Relaxed structures: R-3m Tl2O(0001) on R-3m RbErS2(0001)

8 cells of Tl2O(0001) on 6 of RbErS2(0001), with [1-210] along [1-100]; the film is strained by −1.4% and −1.4% in the plane and +1.6% along its normal. The learned potential PET-MAD placed the film on the substrate, for up to three pairs of terminations. DFT then relaxed up to 6 Å on each side of the interface, with the rest of the substrate held and the rest of the film rigid, and the same atoms of each slab alone.

The interface (18 Er, 32 O, 18 Rb, 36 S and 64 Tl atoms), relaxed in r2SCAN+rVV10:
168
Lattice="-5.9989 -3.4635 0 5.9989 -10.3904 0 0 0 61.44" pbc="T T F"
Rb 1.977 -10.403 6.634
Rb -0.022 -6.94 6.634
Rb -2.022 -3.477 6.634
S -0.001 -11.543 8.718
S 3.993 -11.547 8.697
S -2.001 -8.079 8.718
S 1.993 -8.083 8.697
S -4.001 -4.616 8.718
S -0.007 -4.62 8.697
Er 1.978 -12.71 10.211
Er -0.021 -9.246 10.211
Er 4.009 -9.231 10.176
Er -2.021 -5.783 10.211
Er 2.01 -5.767 10.176
Er 0.01 -2.304 10.176
S 2.009 -10.382 11.696
S 5.984 -10.396 11.696
S 0.009 -6.919 11.696
S 3.984 -6.933 11.696
S -1.99 -3.455 11.696
S 1.985 -3.469 11.696
Rb 0 -11.545 14.015
Rb -2 -8.082 14.015
Rb 2 -8.082 14.015
Rb -3.999 -4.618 14.015
Rb 0 -4.618 14.015
Rb -2 -1.155 14.015
S 0 -9.236 16.358
S 3.999 -9.236 16.358
S -2 -5.772 16.358
S 2 -5.772 16.358
S -3.999 -2.309 16.358
S 0 -2.309 16.358
Er 2 -10.39 17.819
Er 0 -6.927 17.819
Er 3.999 -6.927 17.819
Er -2 -3.464 17.819
Er 2 -3.463 17.819
Er 0 0 17.819
S 0 -11.545 19.28
S -2 -8.082 19.28
S 2 -8.082 19.28
S -3.999 -4.618 19.28
S 0 -4.618 19.28
S -2 -1.155 19.28
Rb 0 -9.236 21.623
Rb 3.999 -9.236 21.623
Rb -2 -5.772 21.623
Rb 2 -5.772 21.623
Rb -3.999 -2.309 21.623
Rb 0 -2.309 21.623
S -1.987 -10.386 23.958
S 1.992 -10.398 23.957
S -3.989 -6.92 23.958
S -0.009 -6.933 23.956
S -5.988 -3.458 23.96
S -2.01 -3.467 23.957
Er -0.013 -11.557 25.45
Er -2.015 -8.092 25.444
Er 2.019 -8.073 25.417
Er -4.016 -4.625 25.45
Er 0.017 -4.607 25.417
Er -1.982 -1.146 25.422
S 0.009 -9.238 26.876
S 4 -9.236 26.87
S -1.997 -5.766 26.875
S 2 -5.773 26.868
S -3.991 -2.305 26.887
S 0 -2.311 26.872
Rb -0.009 -6.93 28.939
Rb 2.025 -10.377 28.982
Rb -1.978 -3.458 28.983
Tl -2.727 -8.626 32.416
Tl 3.264 -8.625 32.438
Tl -5.727 -3.437 32.377
Tl 0.276 -3.446 32.429
Tl 0.265 -10.351 32.461
Tl 0.28 -6.9 32.547
Tl -2.719 -5.182 32.45
Tl -2.73 -1.705 32.462
O 1.285 -12.095 33.935
O -1.715 -10.386 33.938
O 4.267 -10.382 33.926
O -4.711 -5.192 33.914
O 1.272 -8.636 34.003
O -1.718 -6.896 33.986
O 1.275 -5.174 33.977
O -1.735 -3.43 33.951
Tl -0.715 -12.122 35.48
Tl 2.287 -10.383 35.508
Tl -0.732 -8.654 35.529
Tl -3.723 -6.907 35.505
Tl 2.298 -6.908 35.524
Tl -0.726 -5.161 35.529
Tl -3.73 -3.453 35.486
Tl -0.71 -1.712 35.48
Tl 1.285 -12.108 38.901
Tl -1.715 -10.377 38.901
Tl 4.284 -10.377 38.901
Tl 1.285 -8.645 38.901
Tl -1.715 -6.913 38.901
Tl -4.714 -5.181 38.901
Tl 1.285 -5.181 38.901
Tl -1.715 -3.45 38.901
O -0.711 -12.107 40.434
O 2.288 -10.375 40.434
O -0.711 -8.643 40.434
O -3.711 -6.912 40.434
O 2.288 -6.912 40.434
O -0.711 -5.18 40.434
O -3.711 -3.448 40.434
O -0.711 -1.717 40.434
Tl 0.285 -10.374 41.963
Tl -2.714 -8.643 41.963
Tl 3.285 -8.643 41.963
Tl 0.285 -6.911 41.963
Tl -2.714 -5.179 41.963
Tl -5.713 -3.447 41.963
Tl 0.285 -3.447 41.963
Tl -2.714 -1.716 41.963
Tl 1.28 -12.108 45.38
Tl -1.719 -10.377 45.38
Tl 4.279 -10.377 45.38
Tl 1.28 -8.645 45.38
Tl -1.72 -6.913 45.38
Tl -4.719 -5.181 45.38
Tl 1.28 -5.181 45.38
Tl -1.72 -3.45 45.38
O -0.716 -12.108 46.907
O 2.283 -10.376 46.907
O -0.716 -8.644 46.907
O -3.716 -6.912 46.907
O 2.283 -6.912 46.907
O -0.716 -5.181 46.907
O -3.716 -3.449 46.907
O -0.716 -1.717 46.907
Tl 0.281 -10.374 48.442
Tl -2.719 -8.642 48.442
Tl 3.28 -8.642 48.442
Tl 0.281 -6.911 48.442
Tl -2.719 -5.179 48.442
Tl -5.718 -3.447 48.442
Tl 0.281 -3.447 48.442
Tl -2.719 -1.715 48.442
Tl -0.721 -12.106 51.801
Tl 2.279 -10.374 51.801
Tl -0.721 -8.642 51.801
Tl -3.72 -6.91 51.801
Tl 2.279 -6.91 51.801
Tl -0.721 -5.179 51.801
Tl -3.72 -3.447 51.801
Tl -0.721 -1.715 51.801
O 0.277 -10.374 53.334
O -2.723 -8.643 53.334
O 3.276 -8.643 53.334
O 0.277 -6.911 53.334
O -2.722 -5.179 53.334
O -5.722 -3.448 53.334
O 0.277 -3.447 53.334
O -2.723 -1.716 53.334
Tl 1.279 -12.104 54.857
Tl -1.72 -10.372 54.857
Tl 4.279 -10.372 54.857
Tl 1.279 -8.641 54.857
Tl -1.72 -6.909 54.857
Tl -4.72 -5.177 54.857
Tl 1.279 -5.177 54.857
Tl -1.72 -3.446 54.857

The strained slab of R-3m Tl2O(0001) alone (32 O and 64 Tl atoms), relaxed in r2SCAN+rVV10:
96
Lattice="-5.9989 -3.4635 0 5.9989 -10.3904 0 0 0 35.84" pbc="T T F"
Tl 0.293 -10.368 6.736
Tl -2.706 -8.636 6.736
Tl 3.293 -8.636 6.736
Tl 0.293 -6.905 6.736
Tl -2.706 -5.173 6.736
Tl -5.705 -3.441 6.736
Tl 0.293 -3.441 6.736
Tl -2.706 -1.709 6.736
O 1.289 -12.1 8.259
O -1.711 -10.368 8.259
O 4.288 -10.368 8.259
O 1.289 -8.637 8.259
O -1.711 -6.905 8.259
O -4.71 -5.173 8.259
O 1.289 -5.173 8.259
O -1.711 -3.442 8.259
Tl -0.706 -12.098 9.792
Tl 2.294 -10.367 9.792
Tl -0.705 -8.635 9.792
Tl -3.705 -6.903 9.792
Tl 2.294 -6.903 9.792
Tl -0.706 -5.172 9.792
Tl -3.705 -3.44 9.792
Tl -0.705 -1.708 9.792
Tl 1.292 -12.102 13.149
Tl -1.707 -10.37 13.149
Tl 4.292 -10.37 13.149
Tl 1.292 -8.639 13.149
Tl -1.707 -6.907 13.149
Tl -4.707 -5.175 13.149
Tl 1.292 -5.175 13.149
Tl -1.707 -3.443 13.149
O -0.704 -12.101 14.682
O 2.296 -10.369 14.682
O -0.704 -8.637 14.682
O -3.703 -6.905 14.682
O 2.296 -6.905 14.682
O -0.704 -5.174 14.682
O -3.703 -3.442 14.682
O -0.704 -1.71 14.682
Tl 0.293 -10.368 16.211
Tl -2.707 -8.636 16.211
Tl 3.292 -8.636 16.211
Tl 0.293 -6.904 16.211
Tl -2.707 -5.173 16.211
Tl -5.706 -3.441 16.211
Tl 0.293 -3.441 16.211
Tl -2.707 -1.709 16.211
Tl 1.287 -12.102 19.628
Tl -1.712 -10.37 19.628
Tl 4.287 -10.37 19.628
Tl 1.287 -8.638 19.628
Tl -1.712 -6.907 19.628
Tl -4.712 -5.175 19.628
Tl 1.287 -5.175 19.628
Tl -1.712 -3.443 19.628
O -0.709 -12.101 21.155
O 2.291 -10.369 21.155
O -0.709 -8.638 21.155
O -3.708 -6.906 21.155
O 2.291 -6.906 21.155
O -0.709 -5.174 21.155
O -3.708 -3.442 21.155
O -0.709 -1.711 21.155
Tl 0.288 -10.368 22.689
Tl -2.711 -8.636 22.689
Tl 3.288 -8.636 22.689
Tl 0.288 -6.904 22.689
Tl -2.711 -5.173 22.689
Tl -5.71 -3.441 22.689
Tl 0.288 -3.441 22.689
Tl -2.711 -1.709 22.689
Tl -0.713 -12.099 26.049
Tl 2.286 -10.367 26.049
Tl -0.713 -8.636 26.049
Tl -3.713 -6.904 26.049
Tl 2.286 -6.904 26.049
Tl -0.713 -5.172 26.049
Tl -3.713 -3.441 26.049
Tl -0.713 -1.709 26.049
O 0.284 -10.368 27.581
O -2.715 -8.636 27.581
O 3.284 -8.636 27.581
O 0.284 -6.904 27.581
O -2.715 -5.173 27.581
O -5.715 -3.441 27.581
O 0.285 -3.441 27.581
O -2.715 -1.709 27.581
Tl 1.287 -12.098 29.105
Tl -1.713 -10.366 29.105
Tl 4.286 -10.366 29.105
Tl 1.287 -8.634 29.105
Tl -1.713 -6.902 29.105
Tl -4.712 -5.171 29.105
Tl 1.287 -5.171 29.105
Tl -1.713 -3.439 29.105

The interface (18 Er, 32 O, 18 Rb, 36 S and 64 Tl atoms), relaxed in r2SCAN+rVV10:
168
Lattice="-5.9989 -3.4635 0 5.9989 -10.3904 0 0 0 61.44" pbc="T T F"
Rb 1.977 -10.403 6.554
Rb -0.022 -6.94 6.554
Rb -2.022 -3.477 6.554
S -0.001 -11.543 8.638
S 3.993 -11.547 8.617
S -2.001 -8.079 8.638
S 1.993 -8.083 8.617
S -4.001 -4.616 8.638
S -0.007 -4.62 8.617
Er 1.978 -12.71 10.131
Er -0.021 -9.246 10.131
Er 4.009 -9.231 10.097
Er -2.021 -5.783 10.131
Er 2.01 -5.767 10.097
Er 0.01 -2.304 10.097
S 2.009 -10.382 11.617
S 5.984 -10.396 11.616
S 0.009 -6.919 11.617
S 3.984 -6.933 11.616
S -1.99 -3.455 11.617
S 1.985 -3.469 11.616
Rb 0 -11.545 13.935
Rb -2 -8.082 13.935
Rb 2 -8.082 13.935
Rb -3.999 -4.618 13.935
Rb 0 -4.618 13.935
Rb -2 -1.155 13.935
S 0 -9.236 16.278
S 3.999 -9.236 16.278
S -2 -5.772 16.278
S 2 -5.772 16.278
S -3.999 -2.309 16.278
S 0 -2.309 16.278
Er 2 -10.39 17.739
Er 0 -6.927 17.739
Er 3.999 -6.927 17.739
Er -2 -3.464 17.739
Er 2 -3.463 17.739
Er 0 0 17.739
S 0 -11.545 19.2
S -2 -8.082 19.2
S 2 -8.082 19.2
S -3.999 -4.618 19.2
S 0 -4.618 19.2
S -2 -1.155 19.2
Rb 0 -9.236 21.543
Rb 3.999 -9.236 21.543
Rb -2 -5.772 21.543
Rb 2 -5.772 21.543
Rb -3.999 -2.309 21.543
Rb 0 -2.309 21.543
S 0.007 -13.845 23.878
S -1.992 -10.386 23.881
S 1.986 -10.394 23.88
S -3.99 -6.922 23.876
S -0.01 -6.935 23.877
S -2.01 -3.467 23.875
Er 4.013 -11.532 25.338
Er 2.013 -8.072 25.344
Er 0.016 -4.609 25.333
Er -0.02 -11.553 25.372
Er -2.018 -8.093 25.368
Er -4.017 -4.626 25.361
S 2.002 -12.694 26.799
S 0.002 -9.231 26.807
S 3.995 -9.238 26.796
S -1.997 -5.772 26.792
S 1.994 -5.771 26.793
S 0.001 -2.308 26.783
Rb 2.003 -10.382 28.904
Rb 0.001 -6.912 28.898
Rb -1.986 -3.466 28.855
Tl -2.103 -10.184 32.288
Tl -2.104 -6.707 32.349
Tl -5.106 -4.982 32.328
Tl 0.887 -4.981 32.349
Tl 0.9 -11.926 32.366
Tl 3.903 -10.191 32.366
Tl 0.902 -8.463 32.378
Tl -2.107 -3.248 32.463
O -1.093 -11.934 33.839
O -1.09 -8.449 33.839
O -4.09 -6.741 33.837
O 1.887 -6.73 33.839
O 1.889 -10.173 33.88
O -1.106 -4.986 33.908
O -4.099 -3.254 33.904
O -1.107 -1.527 33.904
Tl -0.099 -13.654 35.423
Tl -0.111 -10.195 35.4
Tl -3.09 -8.474 35.38
Tl 2.91 -8.451 35.4
Tl -0.093 -6.737 35.409
Tl -3.107 -5.016 35.431
Tl -0.077 -3.266 35.431
Tl 2.893 -11.909 35.451
Tl 0.89 -11.905 38.877
Tl -2.109 -10.173 38.877
Tl 3.89 -10.173 38.877
Tl 0.89 -8.442 38.877
Tl -2.109 -6.71 38.877
Tl -5.109 -4.978 38.877
Tl 0.89 -4.978 38.877
Tl -2.109 -3.246 38.877
O -1.106 -11.905 40.404
O 1.893 -10.173 40.404
O -1.106 -8.441 40.404
O -4.106 -6.709 40.404
O 1.893 -6.709 40.404
O -1.106 -4.978 40.404
O -4.106 -3.246 40.404
O -1.106 -1.514 40.404
Tl -0.109 -13.635 41.939
Tl 2.89 -11.903 41.939
Tl -0.109 -10.171 41.939
Tl -3.108 -8.439 41.939
Tl 2.89 -8.439 41.939
Tl -0.109 -6.708 41.939
Tl -3.108 -4.976 41.939
Tl -0.109 -3.244 41.939
Tl -1.105 -11.905 45.339
Tl 1.895 -10.174 45.339
Tl -1.105 -8.442 45.339
Tl -4.104 -6.71 45.339
Tl 1.895 -6.71 45.339
Tl -1.105 -4.979 45.339
Tl -4.104 -3.247 45.339
Tl -1.105 -1.515 45.339
O -0.102 -13.636 46.872
O 2.898 -11.904 46.872
O -0.101 -10.172 46.872
O -3.101 -8.441 46.872
O 2.898 -8.441 46.872
O -0.101 -6.709 46.872
O -3.101 -4.977 46.872
O -0.101 -3.245 46.872
Tl 0.895 -11.903 48.401
Tl -2.104 -10.171 48.401
Tl 3.895 -10.171 48.401
Tl 0.895 -8.44 48.401
Tl -2.104 -6.708 48.401
Tl -5.104 -4.976 48.401
Tl 0.895 -4.976 48.401
Tl -2.104 -3.244 48.401
Tl -1.103 -11.892 51.855
Tl 1.896 -10.161 51.855
Tl -1.103 -8.429 51.855
Tl -4.102 -6.697 51.855
Tl 1.897 -6.697 51.855
Tl -1.103 -4.965 51.855
Tl -4.102 -3.234 51.855
Tl -1.103 -1.502 51.855
O -0.105 -13.626 53.391
O 2.894 -11.894 53.391
O -0.105 -10.162 53.391
O -3.104 -8.43 53.391
O 2.894 -8.43 53.391
O -0.105 -6.699 53.391
O -3.104 -4.967 53.391
O -0.105 -3.235 53.391
Tl 0.897 -11.892 54.914
Tl -2.102 -10.16 54.914
Tl 3.897 -10.16 54.914
Tl 0.897 -8.428 54.914
Tl -2.102 -6.696 54.914
Tl -5.102 -4.965 54.914
Tl 0.897 -4.965 54.914
Tl -2.102 -3.233 54.914

The strained slab of R-3m Tl2O(0001) alone (32 O and 64 Tl atoms), relaxed in r2SCAN+rVV10:
96
Lattice="-5.9989 -3.4635 0 5.9989 -10.3904 0 0 0 35.84" pbc="T T F"
Tl 0.889 -11.905 6.632
Tl -2.11 -10.174 6.632
Tl 3.889 -10.174 6.632
Tl 0.889 -8.442 6.632
Tl -2.11 -6.71 6.632
Tl -5.11 -4.978 6.632
Tl 0.889 -4.978 6.632
Tl -2.11 -3.247 6.632
O -1.108 -11.911 8.164
O 1.891 -10.18 8.164
O -1.108 -8.448 8.164
O -4.108 -6.716 8.164
O 1.891 -6.716 8.164
O -1.108 -4.984 8.164
O -4.108 -3.253 8.164
O -1.108 -1.521 8.164
Tl -0.104 -13.648 9.687
Tl 2.895 -11.916 9.687
Tl -0.104 -10.184 9.686
Tl -3.104 -8.453 9.687
Tl 2.895 -8.453 9.686
Tl -0.104 -6.721 9.687
Tl -3.104 -4.989 9.687
Tl -0.104 -3.257 9.687
Tl 0.886 -11.906 13.16
Tl -2.114 -10.174 13.16
Tl 3.885 -10.174 13.16
Tl 0.885 -8.443 13.16
Tl -2.114 -6.711 13.16
Tl -5.113 -4.979 13.16
Tl 0.885 -4.979 13.16
Tl -2.114 -3.247 13.16
O -1.111 -11.905 14.687
O 1.889 -10.174 14.687
O -1.111 -8.442 14.687
O -4.11 -6.71 14.687
O 1.889 -6.71 14.687
O -1.111 -4.979 14.687
O -4.11 -3.247 14.687
O -1.111 -1.515 14.687
Tl -0.114 -13.636 16.222
Tl 2.886 -11.904 16.222
Tl -0.113 -10.172 16.222
Tl -3.113 -8.44 16.222
Tl 2.886 -8.44 16.222
Tl -0.114 -6.708 16.222
Tl -3.113 -4.977 16.222
Tl -0.113 -3.245 16.222
Tl -1.109 -11.906 19.622
Tl 1.89 -10.175 19.622
Tl -1.109 -8.443 19.622
Tl -4.109 -6.711 19.622
Tl 1.89 -6.711 19.622
Tl -1.109 -4.979 19.622
Tl -4.109 -3.248 19.622
Tl -1.109 -1.516 19.622
O -0.106 -13.637 21.155
O 2.894 -11.905 21.155
O -0.106 -10.173 21.155
O -3.105 -8.441 21.155
O 2.894 -8.441 21.155
O -0.106 -6.71 21.155
O -3.105 -4.978 21.155
O -0.106 -3.246 21.155
Tl 0.891 -11.904 22.684
Tl -2.109 -10.172 22.684
Tl 3.89 -10.172 22.684
Tl 0.891 -8.44 22.684
Tl -2.109 -6.709 22.684
Tl -5.108 -4.977 22.684
Tl 0.891 -4.977 22.684
Tl -2.109 -3.245 22.684
Tl -1.107 -11.893 26.138
Tl 1.892 -10.161 26.138
Tl -1.107 -8.43 26.138
Tl -4.107 -6.698 26.138
Tl 1.892 -6.698 26.138
Tl -1.107 -4.966 26.138
Tl -4.107 -3.234 26.138
Tl -1.107 -1.503 26.138
O -0.109 -13.626 27.674
O 2.89 -11.895 27.674
O -0.109 -10.163 27.674
O -3.109 -8.431 27.674
O 2.89 -8.431 27.674
O -0.109 -6.699 27.674
O -3.109 -4.968 27.674
O -0.109 -3.236 27.674
Tl 0.893 -11.892 29.197
Tl -2.107 -10.161 29.197
Tl 3.892 -10.161 29.197
Tl 0.893 -8.429 29.197
Tl -2.107 -6.697 29.197
Tl -5.106 -4.965 29.197
Tl 0.893 -4.965 29.197
Tl -2.107 -3.234 29.197
